Relaxed surfaces of HgGeCu2S4 (I-42m)

Miller indices refer to the conventional cell with roughly a = 5.5 Å, c = 10.6 Å. A slab's termination, or an adsorbate's site, needn't be the most stable one. Unless it was free, the lattice is the bulk crystal's, which may come from another functional.

A (001) slab (4 Cu, 2 Ge, 2 Hg and 8 S atoms), relaxed in r2SCAN:
16
Lattice="5.5063 0 0 0 5.5063 0 0 0 24.6369" pbc="T T F"
Cu 0 2.753 8.102
S 3.845 1.444 8.241
S 1.662 4.062 8.241
Hg 0 0 9.596
Ge 2.753 2.753 9.72
S 1.498 1.502 11.113
S 4.008 4.004 11.113
Cu 2.753 0 12.318
Cu 0 2.753 12.319
S 4.251 1.251 13.524
S 1.255 4.255 13.524
Ge 0 0 14.917
Hg 2.753 2.753 15.041
S 1.092 1.309 16.396
S 4.415 4.198 16.396
Cu 2.753 0 16.535

A (001) slab with CO added as an adsorbate (1 C, 8 Cu, 4 Ge, 4 Hg, 1 O and 16 S atoms), relaxed in r2SCAN with the first 18 atoms held:
34
Lattice="5.5063 5.5063 0 -5.5063 5.5063 0 0 0 24.6369" pbc="T T F"
Cu 0 2.753 6.852
Cu 0 8.259 6.852
S -3.845 4.062 6.991
S 1.662 4.062 6.991
S -1.662 6.951 6.991
S 3.845 6.951 6.991
Hg 0 0 8.346
Hg 0 5.506 8.346
Ge -2.753 2.753 8.47
Ge 2.753 2.753 8.47
S 1.498 1.502 9.863
S -1.498 4.004 9.863
S 1.498 7.009 9.863
S -1.498 9.51 9.863
Cu 0 2.753 11.069
Cu -2.753 5.506 11.068
Cu 2.753 5.506 11.068
Cu 0 8.259 11.069
S 1.277 4.229 12.268
S -4.28 4.283 12.283
S -1.222 6.74 12.28
S 4.222 6.778 12.273
Ge 0.054 5.495 13.664
Ge 5.445 5.522 13.666
Hg -2.772 2.785 13.783
Hg -2.736 8.221 13.776
S 1.071 1.303 15.143
S -1.085 4.217 15.14
S 1.256 6.707 15.108
S -1.124 9.702 15.123
Cu -2.756 5.519 15.255
Cu 2.463 4.985 15.913
C 1.795 4.158 17.398
O 1.387 3.695 18.348

A (001) slab (8 Cu, 4 Ge, 4 Hg and 16 S atoms), relaxed in r2SCAN with the first 18 atoms held:
32
Lattice="5.5063 5.5063 0 -5.5063 5.5063 0 0 0 24.6369" pbc="T T F"
Cu 0 2.753 6.852
Cu 0 8.259 6.852
S -3.845 4.062 6.991
S 1.662 4.062 6.991
S -1.662 6.951 6.991
S 3.845 6.951 6.991
Hg 0 0 8.346
Hg 0 5.506 8.346
Ge -2.753 2.753 8.47
Ge 2.753 2.753 8.47
S 1.498 1.502 9.863
S -1.498 4.004 9.863
S 1.498 7.009 9.863
S -1.498 9.51 9.863
Cu 0 2.753 11.069
Cu -2.753 5.506 11.068
Cu 2.753 5.506 11.068
Cu 0 8.259 11.069
S -4.251 4.258 12.274
S 1.255 4.256 12.272
S -1.253 6.757 12.275
S 4.251 6.757 12.276
Ge -0.003 5.503 13.668
Ge 5.502 5.504 13.669
Hg 2.742 2.748 13.79
Hg 2.743 8.257 13.793
S 1.087 1.306 15.148
S -1.095 4.195 15.145
S -1.091 9.693 15.143
S 1.094 6.807 15.15
Cu -2.756 5.505 15.283
Cu 2.753 5.493 15.286

A (001) slab (8 Cu, 4 Ge, 4 Hg and 16 S atoms), relaxed in HSE06+D4 with the first 18 atoms held:
32
Lattice="5.5063 5.5063 0 -5.5063 5.5063 0 0 0 24.6369" pbc="T T F"
Cu 0 2.753 6.852
Cu 0 8.259 6.852
S -3.845 4.062 6.991
S 1.662 4.062 6.991
S -1.662 6.951 6.991
S 3.845 6.951 6.991
Hg 0 0 8.346
Hg 0 5.506 8.346
Ge -2.753 2.753 8.47
Ge 2.753 2.753 8.47
S 1.498 1.502 9.863
S -1.498 4.004 9.863
S 1.498 7.009 9.863
S -1.498 9.51 9.863
Cu 0 2.753 11.069
Cu -2.753 5.506 11.068
Cu 2.753 5.506 11.068
Cu 0 8.259 11.069
S -4.256 4.265 12.28
S 1.251 4.265 12.28
S -1.251 6.747 12.28
S 4.256 6.747 12.28
Ge 0 0 13.646
Ge 0 5.506 13.646
Hg -2.753 2.753 13.715
Hg 2.753 2.753 13.715
S 1.091 1.332 15.077
S -1.091 4.174 15.077
S 1.091 6.839 15.077
S -1.091 9.68 15.077
Cu -2.753 5.506 15.265
Cu 2.753 5.506 15.265

A (001) slab with CO added as an adsorbate (1 C, 8 Cu, 4 Ge, 4 Hg, 1 O and 16 S atoms), relaxed in HSE06+D4 with the first 18 atoms held:
34
Lattice="5.5063 5.5063 0 -5.5063 5.5063 0 0 0 24.6369" pbc="T T F"
Cu 0 2.753 6.852
Cu 0 8.259 6.852
S -3.845 4.062 6.991
S 1.662 4.062 6.991
S -1.662 6.951 6.991
S 3.845 6.951 6.991
Hg 0 0 8.346
Hg 0 5.506 8.346
Ge -2.753 2.753 8.47
Ge 2.753 2.753 8.47
S 1.498 1.502 9.863
S -1.498 4.004 9.863
S 1.498 7.009 9.863
S -1.498 9.51 9.863
Cu 0 2.753 11.069
Cu -2.753 5.506 11.068
Cu 2.753 5.506 11.068
Cu 0 8.259 11.069
S 1.264 4.245 12.271
S -4.276 4.285 12.296
S -1.227 6.736 12.283
S 4.234 6.764 12.276
Ge 0.04 5.501 13.644
Ge 5.456 5.522 13.651
Hg -2.735 8.244 13.693
Hg 2.734 8.261 13.712
S 1.072 1.34 15.07
S -1.094 4.195 15.067
S 1.229 6.737 15.052
S -1.113 9.682 15.064
Cu -2.76 5.526 15.23
Cu 2.463 5.002 15.824
C 1.685 4.109 17.275
O 1.201 3.637 18.173
